Relaxed structures from a DFT study of interstitial H at the C core of the Frank partial of vacancy type in SiC (P63mc)

They can include metastable forms and reference structures, such as a clean host or a free molecule. Learned potentials proposed many of the starting structures, and made any amorphous part.

The defect in the dipole's cell (C360HSi360, charge +3), relaxed in r2SCAN:
721
Lattice="15.9459 -19.0004 0.0069 16.0182 19.0004 0.1043 0 0 12.3107" pbc="T T T"
Si 17.69 -13.537 0.04
C 17.709 -11.624 0.048
Si 15.935 -10.965 0.03
C 15.939 -9.073 0.035
Si 12.59 -3.364 0.048
Si 3.518 0.338 0.02
C 3.554 2.266 0.035
Si 21.257 -10.866 0.072
C 21.255 -8.985 0.067
Si 19.474 -8.426 0.058
Si 24.798 -8.04 0.072
C 19.488 -6.541 0.067
Si 15.996 -5.935 0.051
Si 21.241 -5.864 0.075
C 16.051 -4.065 0.074
C 21.261 -3.998 0.089
Si 17.812 -3.44 0.09
C 17.892 -1.566 0.124
C 12.744 -1.536 0.113
Si 11.051 -0.907 0.124
Si 16.156 -0.94 0.119
Si 21.359 -0.914 0.139
H 7.137 -0.244 0.099
C 16.129 0.926 0.145
Si 14.394 1.545 0.139
C 8.962 2.846 0.123
Si 5.348 2.972 0.077
C 14.285 3.403 0.123
C 19.485 3.422 0.138
Si 10.728 3.743 0.121
Si 21.24 3.993 0.138
Si 16.028 4.058 0.124
C 5.354 4.912 0.072
C 10.678 5.596 0.105
Si 7.1 5.758 0.09
C 16.003 5.93 0.108
C 21.268 5.851 0.102
Si 12.453 6.374 0.104
Si 17.765 6.575 0.106
C 7.121 7.659 0.079
C 12.464 8.252 0.091
C 17.765 8.469 0.088
Si 10.658 8.682 0.086
Si 15.99 9.082 0.088
C 10.663 10.566 0.071
C 11.067 0.889 0.169
Si 9.276 1.018 0.209
Si 19.538 1.554 0.195
C 21.278 0.914 0.286
C 8.046 -3.364 1.304
Si 7.997 -5.266 1.418
C 25.265 0.458 1.355
C 16.757 -16.74 1.541
C 13.221 -14.039 1.528
C 9.725 -11.108 1.519
Si 13.281 -10.83 1.545
C 13.271 -8.94 1.549
C 7.947 -8.398 1.488
Si 11.524 -8.168 1.525
C 11.542 -6.288 1.523
C 6.182 -5.671 1.481
Si 9.871 -3.079 1.527
C 2.643 -2.881 1.484
Si 4.475 -2.281 1.478
Si 24.217 -1.093 1.542
Si 0.749 0.338 1.51
Si 27.186 0.532 1.503
C 18.597 -14.177 1.582
Si 15.017 -13.482 1.551
Si 20.375 -13.471 1.605
C 15.036 -11.568 1.564
C 20.39 -11.559 1.607
Si 18.596 -10.978 1.591
C 18.599 -9.085 1.592
C 23.925 -8.744 1.612
Si 16.831 -8.454 1.579
Si 22.119 -8.299 1.608
C 16.855 -6.567 1.59
C 22.123 -6.432 1.613
Si 13.361 -5.852 1.562
Si 18.618 -5.936 1.606
Si 23.867 -5.711 1.606
C 18.66 -4.063 1.626
C 13.429 -4.001 1.589
C 23.85 -3.888 1.601
Si 15.21 -3.428 1.614
Si 20.405 -3.405 1.634
Si 25.498 -2.982 1.599
C 29.109 -2.928 1.585
C 4.442 -0.323 1.573
C 30.872 -0.3 1.589
C 6.295 2.391 1.635
C 27.354 2.517 1.587
Si 2.625 2.907 1.565
Si 29.174 3.029 1.613
Si 23.866 3.798 1.582
C 8.016 5.219 1.636
C 23.924 5.642 1.593
C 13.363 5.836 1.646
C 18.634 5.934 1.648
Si 25.745 5.997 1.611
Si 9.769 6.099 1.64
Si 15.121 6.538 1.644
Si 20.408 6.511 1.639
C 9.793 7.98 1.628
Si 7.979 8.38 1.617
C 15.119 8.425 1.63
C 20.414 8.394 1.62
Si 23.99 8.712 1.604
Si 13.327 8.944 1.627
Si 18.654 9.083 1.624
C 13.318 10.846 1.612
C 18.645 10.985 1.611
Si 11.511 11.301 1.608
Si 22.207 11.41 1.602
Si 16.862 11.64 1.61
C 11.497 13.224 1.598
C 16.85 13.566 1.598
Si 13.222 14.094 1.593
Si 18.65 14.186 1.595
Si 14.969 16.761 1.586
C 15.309 -1.562 1.654
C 20.502 -1.545 1.671
C 10.045 -1.243 1.68
Si 13.59 -0.931 1.656
Si 18.743 -0.937 1.669
C 8.848 -0.246 1.747
C 13.577 0.914 1.683
C 18.7 0.927 1.722
Si 11.844 1.494 1.696
Si 16.961 1.563 1.689
Si 8.016 3.323 1.654
C 11.668 3.306 1.664
C 16.889 3.438 1.666
C 22.083 3.359 1.682
Si 13.407 3.987 1.66
Si 18.636 4.059 1.672
Si 22.16 1.518 1.863
C 7.543 -0.694 2.1
Si 6.104 0.501 2.055
Si 7.244 -2.576 2.809
Si 24.481 1.271 2.838
C 14.025 -16.688 3.048
Si 8.857 -7.876 3.024
C 8.858 -5.98 2.982
Si 5.334 -4.942 3.021
C 5.387 -2.964 2.996
Si 15.85 -16.085 3.076
C 15.898 -14.164 3.092
Si 17.691 -13.536 3.117
Si 12.371 -13.302 3.066
C 17.71 -11.623 3.125
C 12.378 -11.391 3.08
Si 15.935 -10.965 3.107
Si 21.256 -10.866 3.149
Si 10.634 -10.583 3.06
C 15.939 -9.073 3.112
C 21.254 -8.985 3.145
C 10.606 -8.694 3.059
Si 14.184 -8.376 3.094
Si 19.473 -8.426 3.136
C 14.212 -6.5 3.103
C 19.488 -6.541 3.145
C 24.801 -6.167 3.144
Si 15.996 -5.935 3.128
Si 10.689 -5.611 3.057
Si 26.518 -5.269 3.143
C 10.752 -3.747 3.077
Si 12.59 -3.366 3.127
Si 22.994 -3.319 3.138
C 26.489 -3.321 3.137
Si 28.163 -2.322 3.119
C 23.162 -1.423 3.11
C 1.663 -0.311 3.054
C 28.055 -0.269 3.068
Si 3.462 0.329 3.098
Si 29.946 0.362 3.12
C 3.549 2.27 3.111
C 24.686 3.089 3.103
Si 26.535 3.321 3.131
C 5.347 4.939 3.148
C 26.59 5.24 3.15
Si 23.067 6.326 3.14
C 23.072 8.199 3.142
C 10.663 10.566 3.149
C 21.308 10.849 3.144
Si 14.176 11.557 3.148
Si 19.545 11.594 3.146
C 14.15 13.499 3.134
C 19.545 13.524 3.135
Si 15.933 14.193 3.135
C 15.903 16.123 3.126
Si 17.722 16.76 3.131
Si 24.798 -8.04 3.15
Si 21.24 -5.863 3.153
C 16.052 -4.065 3.152
C 21.261 -3.997 3.167
Si 17.812 -3.44 3.168
C 17.893 -1.566 3.202
C 12.743 -1.536 3.193
Si 11.049 -0.914 3.211
Si 16.157 -0.94 3.197
Si 21.359 -0.914 3.217
C 11.042 0.883 3.236
C 16.132 0.926 3.225
Si 14.399 1.545 3.218
C 8.958 2.841 3.199
Si 5.335 3.028 3.158
C 14.287 3.404 3.201
C 19.485 3.422 3.215
Si 10.731 3.744 3.199
Si 21.24 3.993 3.215
Si 16.029 4.058 3.202
C 10.676 5.596 3.183
Si 7.101 5.767 3.167
C 16.003 5.931 3.186
C 21.268 5.851 3.18
Si 12.454 6.374 3.182
Si 17.765 6.575 3.184
C 7.121 7.664 3.157
C 12.464 8.252 3.169
C 17.765 8.469 3.166
Si 10.658 8.683 3.164
Si 21.319 8.956 3.154
Si 15.99 9.083 3.165
C 15.975 10.987 3.151
Si 9.248 1.015 3.321
Si 19.538 1.554 3.273
C 21.278 0.914 3.364
C 8.052 -3.376 4.398
C 25.265 0.458 4.432
Si 8.001 -5.272 4.501
Si 6.105 0.46 4.49
C 16.756 -16.74 4.619
C 13.221 -14.039 4.606
Si 15.017 -13.482 4.628
C 15.036 -11.568 4.641
C 9.726 -11.108 4.596
Si 13.281 -10.83 4.623
C 13.272 -8.941 4.627
C 7.948 -8.399 4.566
Si 11.524 -8.17 4.602
C 11.544 -6.29 4.601
Si 13.361 -5.852 4.64
C 6.184 -5.673 4.56
Si 9.87 -3.072 4.609
C 2.636 -2.885 4.56
Si 4.461 -2.28 4.556
Si 24.217 -1.093 4.62
C 4.382 -0.328 4.638
Si 0.75 0.338 4.595
Si 27.186 0.531 4.58
Si 2.624 2.908 4.647
C 18.596 -14.176 4.661
Si 20.373 -13.468 4.692
C 20.389 -11.557 4.687
Si 18.595 -10.977 4.669
C 18.598 -9.084 4.67
C 23.925 -8.743 4.69
Si 16.831 -8.454 4.657
Si 22.119 -8.298 4.686
C 16.854 -6.567 4.668
C 22.123 -6.432 4.69
Si 18.618 -5.935 4.684
Si 23.867 -5.711 4.683
C 18.659 -4.063 4.704
C 13.43 -4.002 4.667
C 23.85 -3.888 4.678
Si 15.211 -3.428 4.692
Si 20.405 -3.405 4.712
Si 25.497 -2.982 4.677
C 29.109 -2.928 4.663
C 15.309 -1.562 4.731
C 20.502 -1.544 4.749
Si 13.591 -0.932 4.732
Si 18.743 -0.937 4.748
C 30.873 -0.3 4.67
C 6.279 2.412 4.707
C 27.354 2.517 4.664
Si 29.174 3.029 4.69
Si 8.006 3.323 4.733
C 11.666 3.303 4.74
C 16.889 3.438 4.745
Si 23.866 3.798 4.66
Si 13.406 3.986 4.738
Si 18.636 4.059 4.75
C 8.015 5.219 4.712
C 23.924 5.642 4.67
C 13.362 5.835 4.723
C 18.634 5.934 4.726
Si 25.745 5.996 4.689
Si 9.769 6.099 4.718
Si 15.121 6.538 4.722
Si 20.408 6.511 4.716
C 9.793 7.98 4.705
Si 7.978 8.381 4.696
C 15.119 8.425 4.707
C 20.414 8.394 4.697
Si 23.99 8.712 4.682
Si 13.327 8.944 4.705
Si 18.654 9.083 4.701
C 13.318 10.846 4.689
C 18.646 10.986 4.688
Si 11.511 11.301 4.686
Si 22.207 11.409 4.68
Si 16.861 11.64 4.688
C 11.497 13.224 4.675
C 16.849 13.565 4.676
Si 13.222 14.094 4.671
Si 18.648 14.185 4.673
Si 14.97 16.761 4.664
C 10.024 -1.232 4.757
C 8.811 -0.198 4.848
C 13.57 0.913 4.755
C 18.7 0.927 4.801
Si 11.835 1.491 4.772
Si 16.962 1.563 4.768
C 22.083 3.359 4.76
Si 22.16 1.518 4.941
C 7.457 -0.692 5.144
Si 7.226 -2.54 5.869
Si 24.482 1.271 5.916
C 14.023 -16.688 6.125
Si 12.372 -13.302 6.144
Si 10.634 -10.583 6.138
C 10.607 -8.695 6.137
Si 8.858 -7.879 6.102
C 8.861 -5.985 6.06
Si 10.691 -5.612 6.133
Si 5.333 -4.939 6.097
C 5.379 -2.965 6.07
C 1.682 -0.308 6.138
C 28.053 -0.269 6.145
Si 15.848 -16.085 6.154
C 15.897 -14.164 6.17
Si 17.69 -13.536 6.195
C 17.709 -11.623 6.203
C 12.378 -11.392 6.157
Si 15.934 -10.965 6.185
Si 21.256 -10.865 6.228
C 15.939 -9.073 6.19
C 21.254 -8.984 6.222
Si 14.184 -8.376 6.172
Si 19.473 -8.426 6.214
Si 24.798 -8.04 6.228
C 14.212 -6.499 6.181
C 19.488 -6.541 6.223
C 24.801 -6.167 6.222
Si 15.996 -5.935 6.206
Si 21.24 -5.863 6.23
Si 26.518 -5.269 6.22
C 16.051 -4.064 6.23
C 21.261 -3.998 6.244
C 10.755 -3.748 6.152
Si 12.592 -3.366 6.204
Si 17.811 -3.44 6.246
Si 22.994 -3.319 6.216
C 26.489 -3.321 6.214
Si 28.162 -2.322 6.196
C 23.162 -1.423 6.188
Si 3.505 0.338 6.176
Si 29.942 0.361 6.197
C 3.55 2.269 6.19
Si 5.342 2.989 6.236
C 24.686 3.089 6.181
Si 26.536 3.32 6.209
C 5.35 4.923 6.228
C 26.59 5.24 6.228
Si 7.099 5.762 6.246
Si 23.067 6.325 6.218
C 7.121 7.662 6.235
C 23.072 8.198 6.22
C 12.464 8.251 6.246
C 17.765 8.469 6.243
Si 10.658 8.683 6.242
Si 21.319 8.955 6.232
Si 15.989 9.082 6.243
C 10.663 10.566 6.227
C 21.307 10.849 6.221
C 15.975 10.987 6.229
Si 14.176 11.557 6.225
Si 19.544 11.594 6.224
C 14.15 13.5 6.212
C 19.545 13.524 6.212
Si 15.934 14.194 6.213
C 15.904 16.125 6.204
Si 17.725 16.764 6.211
C 17.892 -1.566 6.28
C 12.743 -1.536 6.267
Si 11.051 -0.91 6.279
Si 16.155 -0.94 6.275
Si 21.359 -0.914 6.295
C 11.043 0.885 6.314
C 16.127 0.926 6.302
Si 14.392 1.544 6.296
C 8.956 2.839 6.276
C 14.285 3.403 6.279
C 19.486 3.422 6.293
Si 10.726 3.741 6.276
Si 21.24 3.993 6.293
Si 16.028 4.058 6.28
C 10.676 5.595 6.26
C 16.002 5.93 6.264
C 21.268 5.851 6.258
Si 12.453 6.373 6.26
Si 17.765 6.575 6.261
C 21.279 0.914 6.442
Si 9.243 1.004 6.37
Si 19.539 1.554 6.351
C 8.054 -3.377 7.461
C 25.265 0.458 7.511
C 7.947 -8.4 7.644
C 6.184 -5.672 7.636
Si 8.001 -5.274 7.573
C 2.64 -2.882 7.638
Si 4.469 -2.279 7.629
C 16.754 -16.74 7.696
C 18.595 -14.176 7.738
C 13.221 -14.039 7.684
Si 15.017 -13.483 7.707
C 15.036 -11.568 7.719
C 9.725 -11.108 7.674
Si 18.595 -10.977 7.747
Si 13.281 -10.83 7.701
C 18.598 -9.085 7.748
C 13.272 -8.941 7.705
Si 16.831 -8.454 7.735
Si 11.524 -8.169 7.681
C 16.854 -6.567 7.745
C 11.543 -6.289 7.679
Si 13.361 -5.852 7.718
C 13.429 -4.001 7.745
Si 9.875 -3.081 7.684
C 29.107 -2.929 7.74
Si 24.217 -1.093 7.697
C 4.42 -0.325 7.717
C 30.868 -0.301 7.744
Si 0.742 0.337 7.664
Si 27.186 0.531 7.659
C 27.354 2.517 7.742
Si 2.622 2.908 7.72
Si 23.866 3.798 7.737
C 23.924 5.642 7.748
Si 13.222 14.094 7.748
Si 18.649 14.186 7.75
Si 14.967 16.76 7.741
Si 20.373 -13.469 7.763
C 20.389 -11.557 7.764
C 23.925 -8.744 7.767
Si 22.119 -8.299 7.764
C 22.123 -6.432 7.768
Si 18.618 -5.936 7.762
Si 23.867 -5.711 7.761
C 18.659 -4.063 7.781
C 23.85 -3.888 7.756
Si 15.21 -3.428 7.77
Si 20.405 -3.405 7.789
Si 25.498 -2.982 7.755
C 15.306 -1.562 7.809
C 20.502 -1.544 7.826
C 10.045 -1.244 7.832
Si 13.586 -0.932 7.812
Si 18.743 -0.937 7.825
C 13.565 0.913 7.835
Si 11.827 1.489 7.849
Si 16.961 1.563 7.844
C 6.289 2.395 7.778
Si 29.174 3.029 7.768
Si 8.012 3.32 7.808
C 11.664 3.302 7.818
C 16.889 3.438 7.822
C 22.083 3.359 7.837
Si 13.404 3.985 7.815
Si 18.636 4.059 7.827
C 8.016 5.217 7.79
C 13.361 5.835 7.801
C 18.634 5.934 7.803
Si 25.745 5.996 7.766
Si 9.768 6.098 7.796
Si 15.12 6.537 7.8
Si 20.408 6.511 7.794
C 9.793 7.979 7.783
Si 7.979 8.38 7.773
C 15.119 8.424 7.785
C 20.414 8.393 7.775
Si 23.99 8.711 7.76
Si 13.327 8.943 7.782
Si 18.654 9.083 7.779
C 13.318 10.845 7.767
C 18.645 10.986 7.766
Si 11.511 11.3 7.763
Si 22.207 11.409 7.757
Si 16.861 11.64 7.765
C 11.496 13.223 7.753
C 16.85 13.565 7.753
C 8.841 -0.247 7.874
C 18.7 0.927 7.877
Si 22.161 1.518 8.019
Si 6.1 0.487 8.138
C 7.53 -0.71 8.194
Si 7.242 -2.585 8.943
Si 24.481 1.271 8.994
C 8.86 -5.985 9.136
C 5.384 -2.964 9.147
C 14.024 -16.689 9.204
Si 15.849 -16.086 9.232
C 15.898 -14.164 9.248
Si 12.371 -13.302 9.222
C 12.378 -11.392 9.235
Si 10.634 -10.583 9.216
C 10.607 -8.695 9.214
Si 14.184 -8.376 9.25
Si 8.858 -7.878 9.179
Si 10.689 -5.61 9.213
Si 5.333 -4.943 9.175
C 10.752 -3.745 9.235
C 1.655 -0.313 9.206
C 28.055 -0.269 9.224
Si 3.45 0.327 9.245
Si 17.691 -13.537 9.274
C 17.71 -11.624 9.281
Si 15.935 -10.965 9.263
Si 21.256 -10.867 9.306
C 15.939 -9.073 9.268
C 21.254 -8.985 9.3
Si 19.473 -8.426 9.291
Si 24.798 -8.04 9.306
C 14.213 -6.5 9.258
C 19.488 -6.541 9.3
C 24.801 -6.168 9.3
Si 15.996 -5.935 9.284
Si 21.24 -5.863 9.308
Si 26.518 -5.269 9.298
C 16.051 -4.065 9.307
C 21.261 -3.998 9.322
Si 12.589 -3.365 9.283
Si 17.812 -3.44 9.323
Si 22.994 -3.319 9.293
C 26.489 -3.321 9.292
Si 28.162 -2.322 9.274
C 12.738 -1.536 9.349
C 23.162 -1.423 9.266
Si 29.945 0.361 9.276
C 3.545 2.268 9.264
Si 5.336 3.019 9.311
C 24.686 3.089 9.258
Si 26.535 3.321 9.287
C 5.347 4.934 9.303
C 26.59 5.24 9.305
C 10.675 5.593 9.337
Si 7.102 5.763 9.323
C 16.002 5.93 9.341
C 21.268 5.851 9.335
Si 23.067 6.325 9.296
Si 12.452 6.373 9.337
Si 17.765 6.575 9.339
C 7.121 7.662 9.313
C 23.072 8.198 9.298
C 12.464 8.251 9.324
C 17.765 8.468 9.321
Si 10.657 8.682 9.319
Si 21.319 8.955 9.31
Si 15.989 9.082 9.321
C 10.663 10.566 9.304
C 21.307 10.849 9.299
C 15.975 10.987 9.306
Si 14.176 11.556 9.303
Si 19.544 11.594 9.302
C 14.149 13.499 9.289
C 19.544 13.523 9.289
Si 15.932 14.192 9.29
C 15.9 16.122 9.281
Si 17.718 16.759 9.286
C 17.892 -1.566 9.357
Si 11.041 -0.914 9.369
Si 16.156 -0.939 9.352
Si 21.359 -0.914 9.372
C 11.029 0.881 9.393
C 16.129 0.926 9.378
Si 14.394 1.545 9.37
Si 19.538 1.554 9.428
C 8.954 2.833 9.35
C 14.285 3.403 9.356
C 19.485 3.422 9.371
Si 10.726 3.739 9.353
Si 21.24 3.993 9.371
Si 16.028 4.058 9.357
C 21.278 0.914 9.519
Si 9.227 0.997 9.485
C 8.05 -3.38 10.538
Si 6.088 0.436 10.543
C 25.265 0.458 10.588
C 7.948 -8.399 10.721
C 6.182 -5.674 10.714
Si 8 -5.275 10.65
C 2.632 -2.889 10.713
Si 4.454 -2.283 10.706
Si 27.186 0.531 10.736
C 16.757 -16.741 10.775
C 18.597 -14.178 10.817
C 13.221 -14.039 10.761
Si 15.017 -13.483 10.784
Si 20.376 -13.474 10.848
C 15.036 -11.568 10.797
C 20.39 -11.561 10.843
C 9.725 -11.108 10.752
Si 18.596 -10.979 10.825
Si 13.281 -10.83 10.778
C 18.599 -9.085 10.826
C 13.272 -8.941 10.782
C 23.925 -8.745 10.845
Si 16.831 -8.454 10.812
Si 22.119 -8.299 10.841
Si 11.524 -8.169 10.758
C 16.855 -6.567 10.823
C 22.123 -6.432 10.845
C 11.543 -6.29 10.756
Si 13.361 -5.852 10.795
Si 18.618 -5.936 10.839
Si 23.867 -5.711 10.839
C 13.429 -4.002 10.822
C 23.85 -3.888 10.834
Si 15.21 -3.428 10.847
Si 9.864 -3.063 10.763
Si 25.498 -2.982 10.832
C 29.109 -2.929 10.819
Si 24.217 -1.093 10.775
C 4.371 -0.332 10.778
C 30.874 -0.301 10.826
Si 0.751 0.337 10.751
C 27.354 2.517 10.82
Si 2.625 2.905 10.801
Si 29.174 3.029 10.846
Si 23.866 3.798 10.815
C 23.924 5.642 10.826
Si 25.745 5.996 10.844
Si 23.99 8.712 10.837
C 13.318 10.845 10.845
C 18.645 10.985 10.843
Si 11.511 11.3 10.841
Si 22.207 11.409 10.835
Si 16.86 11.639 10.843
C 11.497 13.224 10.831
C 16.848 13.563 10.83
Si 13.222 14.094 10.826
Si 18.645 14.182 10.827
Si 14.97 16.76 10.82
C 18.659 -4.063 10.859
Si 20.405 -3.405 10.867
C 15.309 -1.562 10.886
C 20.502 -1.544 10.904
C 10.011 -1.221 10.917
Si 13.59 -0.932 10.887
Si 18.743 -0.937 10.902
C 13.57 0.913 10.908
Si 11.834 1.49 10.926
Si 16.961 1.563 10.922
C 6.28 2.384 10.853
Si 8.005 3.313 10.885
C 11.664 3.302 10.894
C 16.889 3.438 10.899
C 22.083 3.359 10.915
Si 13.405 3.985 10.892
Si 18.635 4.059 10.905
C 8.015 5.213 10.866
C 13.362 5.835 10.878
C 18.633 5.934 10.881
Si 9.768 6.096 10.873
Si 15.12 6.538 10.877
Si 20.408 6.511 10.872
C 9.793 7.978 10.86
Si 7.979 8.38 10.851
C 15.119 8.424 10.863
C 20.414 8.394 10.853
Si 13.327 8.943 10.86
Si 18.653 9.083 10.856
C 8.818 -0.146 11.048
C 18.699 0.927 10.955
Si 22.16 1.518 11.096
C 7.392 -0.66 11.418
Si 7.211 -2.572 11.995
Si 24.481 1.271 12.071
C 8.859 -5.981 12.215
C 5.369 -2.975 12.223
C 14.024 -16.689 12.281
Si 15.849 -16.085 12.31
C 15.897 -14.164 12.325
Si 12.371 -13.302 12.299
C 12.378 -11.391 12.313
Si 10.634 -10.583 12.293
C 10.606 -8.694 12.292
Si 14.184 -8.376 12.327
Si 8.857 -7.876 12.258
C 14.212 -6.499 12.336
Si 10.689 -5.609 12.288
Si 5.327 -4.945 12.252
C 10.752 -3.744 12.306
C 23.162 -1.423 12.343
C 1.691 -0.308 12.295
C 28.054 -0.269 12.301
C 24.686 3.089 12.336
C 24.801 -6.168 12.378
Si 26.518 -5.269 12.376
Si 22.994 -3.319 12.371
C 26.489 -3.321 12.37
Si 28.162 -2.322 12.352
Si 29.944 0.361 12.353
Si 26.535 3.321 12.365
C 26.59 5.24 12.383
Si 23.067 6.326 12.374
C 23.072 8.199 12.376
Si 21.319 8.955 12.387
C 21.307 10.849 12.377
C 15.975 10.987 12.385
Si 14.177 11.557 12.381
Si 19.543 11.592 12.379
C 14.151 13.5 12.367
C 19.541 13.52 12.367
Si 15.934 14.194 12.368
C 15.906 16.125 12.36
Si 17.727 16.764 12.366
